Relaxed structures from a DFT study of interstitial S at the 1/2⟨111⟩ screw dislocation in Mo (Im-3m)

They can include metastable forms and reference structures, such as a clean host or a free molecule. Learned potentials proposed many of the starting structures, and made any amorphous part.

The defect in the perfect supercell (Mo216S), relaxed in PBEsol with the first 24 atoms held:
217
Lattice="20.444 0 -0.9035 11.4997 19.9182 0 0 0 8.1315" pbc="T T T"
Mo 11.5 11.066 0
Mo 15.333 13.279 0
Mo 19.166 15.492 0
Mo 10.222 8.853 0.904
Mo 25.555 13.279 0.904
Mo 21.722 15.492 0.904
Mo 8.944 11.066 1.807
Mo 20.444 17.705 1.807
Mo 11.5 11.066 2.711
Mo 15.333 13.279 2.711
Mo 19.166 15.492 2.711
Mo 10.222 8.853 3.614
Mo 25.555 13.279 3.614
Mo 21.722 15.492 3.614
Mo 8.944 11.066 4.518
Mo 20.444 17.705 4.518
Mo 11.5 11.066 5.421
Mo 15.333 13.279 5.421
Mo 19.166 15.492 5.421
Mo 10.222 8.853 6.325
Mo 25.555 13.279 6.325
Mo 21.722 15.492 6.325
Mo 8.944 11.066 7.228
Mo 20.444 17.705 7.228
Mo 18.927 1.791 -0.302
Mo 3.835 2.216 0.003
Mo 11.49 2.212 -0.003
Mo 7.675 4.427 0.004
Mo 15.302 4.435 -0.007
Mo 11.499 6.641 0
Mo 3.863 6.662 0.011
Mo 19.177 6.696 0.032
Mo 7.676 8.856 0.005
Mo 15.328 8.858 0.005
Mo 23.025 8.897 0.005
Mo 19.165 11.081 0.009
Mo 22.999 13.288 0.004
Mo 11.504 15.472 -0.007
Mo 26.822 15.473 -0.007
Mo 15.342 17.692 -0.009
Mo 22.99 17.703 -0.004
Mo 19.168 19.916 0
Mo 26.797 19.885 -0.023
Mo 10.216 0 0.902
Mo 6.395 2.212 0.907
Mo 14.031 2.21 0.899
S 19.805 3.32 0.904
Mo 10.222 4.428 0.905
Mo 2.596 4.463 0.932
Mo 17.828 4.463 0.904
Mo 6.402 6.645 0.911
Mo 14.05 6.644 0.906
Mo 21.792 6.76 0.895
Mo 17.879 8.877 0.909
Mo 6.397 11.07 0.908
Mo 14.052 11.068 0.904
Mo 21.725 11.09 0.911
Mo 10.224 13.269 0.899
Mo 17.886 13.285 0.905
Mo 14.06 15.483 0.9
Mo 10.212 17.657 0.88
Mo 17.892 17.703 0.904
Mo 25.537 17.69 0.896
Mo 29.318 19.798 0.912
Mo 14.078 19.893 0.898
Mo 1.338 2.177 1.807
Mo 8.945 2.212 1.806
Mo 16.57 2.177 1.779
Mo 5.135 4.43 1.812
Mo 12.772 4.428 1.804
Mo 8.95 6.64 1.809
Mo 16.588 6.665 1.813
Mo 5.129 8.868 1.816
Mo 12.774 8.855 1.807
Mo 20.454 8.9 1.831
Mo 16.606 11.075 1.81
Mo 24.288 11.085 1.815
Mo 12.78 13.273 1.806
Mo 20.442 13.289 1.812
Mo 8.941 15.468 1.8
Mo 16.614 15.49 1.807
Mo 24.27 15.488 1.803
Mo 12.787 17.681 1.801
Mo 28.085 17.661 1.802
Mo 16.616 19.914 1.805
Mo 24.264 19.913 1.8
Mo 20.683 4.849 2.109
Mo 7.667 -0.001 2.711
Mo 19.125 2.147 2.732
Mo 3.865 2.204 2.718
Mo 11.492 2.213 2.707
Mo 7.676 4.428 2.714
Mo 15.331 4.424 2.708
Mo 11.498 6.642 2.711
Mo 3.869 6.673 2.734
Mo 7.676 8.855 2.715
Mo 15.324 8.866 2.72
Mo 23.025 8.899 2.729
Mo 19.162 11.086 2.718
Mo 7.667 13.27 2.707
Mo 23 13.286 2.714
Mo 11.501 15.477 2.702
Mo 26.822 15.474 2.698
Mo 15.338 17.7 2.706
Mo 22.991 17.702 2.706
Mo 11.489 19.862 2.679
Mo 26.803 19.896 2.7
Mo 19.127 6.742 2.761
Mo 10.217 -0.001 3.612
Mo 6.402 2.212 3.62
Mo 14.044 2.212 3.601
Mo 10.222 4.426 3.615
Mo 17.885 4.462 3.632
Mo 6.407 6.646 3.622
Mo 14.05 6.645 3.614
Mo 17.874 8.883 3.632
Mo 6.394 11.069 3.618
Mo 14.053 11.065 3.614
Mo 21.726 11.092 3.626
Mo 10.223 13.269 3.61
Mo 17.886 13.285 3.616
Mo 14.06 15.485 3.611
Mo 10.219 17.667 3.604
Mo 17.891 17.703 3.613
Mo 25.537 17.691 3.605
Mo 14.054 19.914 3.611
Mo 29.364 19.873 3.598
Mo 2.663 4.446 3.663
Mo 21.786 6.755 3.701
Mo 1.308 2.232 4.534
Mo 8.942 2.213 4.518
Mo 16.586 2.194 4.484
Mo 5.143 4.428 4.536
Mo 12.774 4.429 4.511
Mo 8.952 6.64 4.52
Mo 16.602 6.647 4.534
Mo 5.131 8.87 4.529
Mo 12.773 8.855 4.519
Mo 20.449 8.895 4.543
Mo 16.61 11.073 4.525
Mo 24.286 11.082 4.527
Mo 12.779 13.275 4.516
Mo 20.442 13.288 4.521
Mo 8.94 15.469 4.508
Mo 16.611 15.491 4.517
Mo 24.271 15.487 4.513
Mo 12.78 17.694 4.501
Mo 28.083 17.658 4.491
Mo 16.618 19.915 4.516
Mo 24.259 19.911 4.507
Mo 20.455 4.444 4.598
Mo 19.155 2.196 5.34
Mo 3.845 2.208 5.433
Mo 11.493 2.211 5.415
Mo 7.673 4.429 5.427
Mo 15.322 4.432 5.409
Mo 11.498 6.642 5.421
Mo 3.866 6.664 5.445
Mo 7.675 8.856 5.425
Mo 15.328 8.855 5.428
Mo 23.027 8.9 5.448
Mo 19.163 11.086 5.431
Mo 7.666 13.271 5.417
Mo 23 13.287 5.426
Mo 11.503 15.472 5.412
Mo 26.824 15.476 5.412
Mo 15.338 17.703 5.414
Mo 22.991 17.702 5.418
Mo 11.496 19.89 5.388
Mo 19.168 19.916 5.421
Mo 26.8 19.894 5.397
Mo 19.17 6.668 5.454
Mo 29.324 19.803 6.238
Mo 10.215 0 6.323
Mo 6.392 2.21 6.331
Mo 14.023 2.212 6.307
Mo 10.224 4.427 6.325
Mo 17.858 4.408 6.309
Mo 6.407 6.647 6.335
Mo 14.048 6.643 6.326
Mo 21.746 6.685 6.341
Mo 17.886 8.864 6.341
Mo 6.394 11.071 6.329
Mo 14.055 11.067 6.325
Mo 21.726 11.089 6.335
Mo 10.224 13.27 6.321
Mo 17.887 13.283 6.326
Mo 14.056 15.485 6.317
Mo 10.217 17.663 6.3
Mo 17.893 17.703 6.323
Mo 25.535 17.688 6.314
Mo 14.064 19.911 6.309
Mo 2.58 4.445 6.359
Mo 1.282 2.178 7.21
Mo 8.944 2.214 7.228
Mo 16.504 2.194 7.179
Mo 5.122 4.428 7.242
Mo 12.764 4.428 7.222
Mo 20.485 4.492 7.207
Mo 8.95 6.641 7.23
Mo 16.612 6.644 7.232
Mo 5.129 8.867 7.238
Mo 12.775 8.855 7.229
Mo 20.447 8.891 7.238
Mo 16.606 11.073 7.231
Mo 24.288 11.084 7.241
Mo 12.78 13.273 7.226
Mo 20.443 13.289 7.233
Mo 8.94 15.466 7.217
Mo 16.613 15.493 7.229
Mo 24.272 15.489 7.225
Mo 12.792 17.675 7.21
Mo 28.085 17.659 7.21
Mo 16.616 19.913 7.229
Mo 24.259 19.912 7.221
Mo 7.666 13.272 8.128
Mo 11.539 19.816 8.081

The defect in the perfect supercell (Mo216S), relaxed in PBEsol with the first 15 atoms held:
217
Lattice="20.444 0 -0.9035 11.4997 19.9182 0 0 0 8.1315" pbc="T T T"
Mo 11.5 11.066 0
Mo 7.667 13.279 0
Mo 14.055 11.066 0.904
Mo 12.778 8.853 1.807
Mo 24.277 15.492 1.807
Mo 11.5 11.066 2.711
Mo 7.667 13.279 2.711
Mo 14.055 11.066 3.614
Mo 12.778 8.853 4.518
Mo 24.277 15.492 4.518
Mo 11.5 11.066 5.421
Mo 7.667 13.279 5.421
Mo 14.055 11.066 6.325
Mo 12.778 8.853 7.228
Mo 24.277 15.492 7.228
Mo 31.869 19.809 -0.82
Mo 22.969 4.379 -0.073
Mo 11.51 2.215 -0.004
Mo 7.673 4.43 -0.02
Mo 15.32 4.429 0.009
Mo 11.5 6.645 -0.005
Mo 19.143 6.659 0.004
Mo 7.67 8.856 -0.014
Mo 15.326 8.859 -0.003
Mo 22.996 8.881 -0.018
Mo 19.159 11.08 -0.009
Mo 15.329 13.276 0.003
Mo 23.002 13.285 -0.006
Mo 11.497 15.482 0.013
Mo 19.172 15.478 0.004
Mo 26.832 15.489 0.003
Mo 15.337 17.69 0.016
Mo 23.009 17.7 0.001
Mo 19.203 19.893 0.003
Mo 26.824 19.912 0.015
Mo 19.074 2.219 0.087
Mo 4.015 2.002 0.161
Mo 6.471 2.194 0.91
Mo 14.049 2.214 0.913
Mo 10.23 4.434 0.896
Mo 17.87 4.435 0.919
Mo 6.38 6.633 0.868
Mo 14.051 6.644 0.906
Mo 21.716 6.659 0.876
Mo 10.225 8.854 0.897
Mo 17.874 8.865 0.9
Mo 25.558 8.863 0.874
Mo 6.394 11.072 0.895
Mo 21.721 11.085 0.893
Mo 10.224 13.277 0.908
Mo 17.884 13.28 0.905
Mo 25.558 13.281 0.901
Mo 14.051 15.483 0.915
Mo 21.726 15.489 0.906
Mo 10.206 17.672 0.939
Mo 17.906 17.677 0.908
Mo 25.556 17.7 0.91
Mo 21.744 19.91 0.903
Mo 29.366 19.904 0.939
Mo 14.03 19.867 0.952
Mo 24.272 6.653 1.74
Mo 12.783 -0.002 1.812
Mo 8.986 2.213 1.796
Mo 16.585 2.212 1.832
Mo 5.124 4.416 1.755
Mo 12.775 4.43 1.808
Mo 20.435 4.435 1.813
Mo 8.951 6.645 1.791
Mo 16.594 6.649 1.808
Mo 20.428 8.888 1.784
Mo 8.946 11.066 1.804
Mo 16.605 11.071 1.805
Mo 24.283 11.084 1.79
Mo 12.775 13.275 1.813
Mo 20.445 13.28 1.803
Mo 8.942 15.487 1.819
Mo 16.609 15.48 1.812
Mo 12.777 17.683 1.845
Mo 20.464 17.689 1.807
Mo 28.101 17.694 1.826
Mo 16.658 19.849 1.837
Mo 20.436 0.003 1.877
Mo 1.261 2.186 1.912
Mo 3.862 2.199 2.7
Mo 11.507 2.214 2.707
Mo 19.155 2.212 2.746
Mo 7.682 4.436 2.691
Mo 15.322 4.433 2.716
Mo 11.499 6.644 2.706
Mo 19.145 6.658 2.7
Mo 7.675 8.854 2.69
Mo 15.327 8.856 2.709
Mo 23.001 8.89 2.675
Mo 19.159 11.079 2.704
Mo 15.328 13.277 2.714
Mo 23.003 13.285 2.706
Mo 11.501 15.485 2.729
Mo 19.172 15.483 2.714
Mo 26.833 15.491 2.714
Mo 15.337 17.678 2.726
Mo 23.009 17.7 2.712
Mo 19.207 19.894 2.706
Mo 26.826 19.912 2.724
Mo 2.578 4.456 3.516
Mo 21.665 6.732 3.523
Mo 6.478 2.203 3.565
Mo 14.052 2.213 3.623
Mo 10.229 4.432 3.606
Mo 17.867 4.435 3.62
Mo 6.406 6.65 3.574
Mo 14.049 6.643 3.616
Mo 10.224 8.856 3.609
Mo 17.877 8.867 3.606
Mo 6.392 11.072 3.604
Mo 21.72 11.083 3.602
Mo 10.221 13.276 3.618
Mo 17.884 13.281 3.613
Mo 25.557 13.283 3.612
Mo 14.054 15.481 3.629
Mo 21.727 15.487 3.614
Mo 10.218 17.701 3.644
Mo 17.916 17.66 3.619
Mo 25.554 17.7 3.621
Mo 21.743 19.91 3.613
Mo 29.373 19.91 3.638
Mo 14.071 19.908 3.656
Mo 24.344 6.771 4.427
Mo 8.976 2.212 4.509
Mo 16.581 2.215 4.526
Mo 12.774 4.431 4.517
Mo 5.131 4.475 4.471
Mo 20.373 4.452 4.524
Mo 8.948 6.647 4.505
Mo 16.595 6.648 4.518
Mo 5.134 8.888 4.481
Mo 20.428 8.891 4.503
Mo 8.946 11.066 4.513
Mo 16.605 11.071 4.515
Mo 24.283 11.085 4.503
Mo 12.777 13.276 4.524
Mo 20.445 13.282 4.514
Mo 8.943 15.486 4.527
Mo 16.611 15.477 4.524
Mo 12.78 17.709 4.549
Mo 20.464 17.689 4.519
Mo 28.106 17.698 4.531
Mo 16.682 19.833 4.494
Mo 24.28 19.914 4.52
Mo 1.32 2.275 4.607
Mo 4.15 2.095 5.224
Mo 22.907 4.924 5.216
Mo 11.514 2.215 5.419
Mo 19.066 2.212 5.429
Mo 7.677 4.428 5.401
Mo 15.319 4.431 5.428
Mo 11.5 6.645 5.418
Mo 19.135 6.672 5.408
Mo 7.674 8.859 5.407
Mo 15.327 8.857 5.42
Mo 22.995 8.894 5.397
Mo 19.157 11.084 5.413
Mo 15.329 13.274 5.426
Mo 23.001 13.285 5.417
Mo 11.5 15.487 5.435
Mo 19.174 15.477 5.427
Mo 26.832 15.489 5.425
Mo 15.335 17.69 5.436
Mo 23.009 17.698 5.424
Mo 19.209 19.896 5.413
Mo 26.823 19.911 5.434
Mo 11.495 19.912 5.463
Mo 6.485 2.191 6.332
Mo 14.045 2.212 6.331
Mo 10.229 4.432 6.317
Mo 17.853 4.437 6.342
Mo 6.402 6.647 6.307
Mo 14.049 6.643 6.325
Mo 21.651 6.758 6.337
Mo 10.224 8.855 6.319
Mo 17.874 8.868 6.321
Mo 25.562 8.877 6.305
Mo 6.395 11.075 6.317
Mo 21.722 11.086 6.313
Mo 10.222 13.276 6.328
Mo 17.886 13.276 6.325
Mo 25.559 13.284 6.32
Mo 14.054 15.486 6.336
Mo 21.728 15.49 6.325
Mo 10.21 17.686 6.344
Mo 17.911 17.67 6.329
Mo 25.555 17.701 6.33
Mo 21.743 19.911 6.324
Mo 2.567 -0.002 6.37
Mo 29.358 19.905 6.352
Mo 21.334 2.05 6.566
S 2.74 2.876 6.71
Mo 8.981 2.211 7.221
Mo 16.58 2.211 7.247
Mo 5.097 4.407 7.17
Mo 12.775 4.432 7.229
Mo 20.399 4.477 7.231
Mo 8.946 6.642 7.215
Mo 16.598 6.649 7.23
Mo 24.28 6.661 7.192
Mo 20.419 8.893 7.227
Mo 8.947 11.067 7.225
Mo 16.604 11.071 7.226
Mo 24.281 11.08 7.215
Mo 12.776 13.275 7.234
Mo 20.444 13.284 7.226
Mo 8.942 15.483 7.236
Mo 16.61 15.481 7.234
Mo 12.778 17.691 7.247
Mo 20.461 17.692 7.23
Mo 28.102 17.692 7.244
Mo 16.67 19.851 7.218
Mo 24.282 19.915 7.231
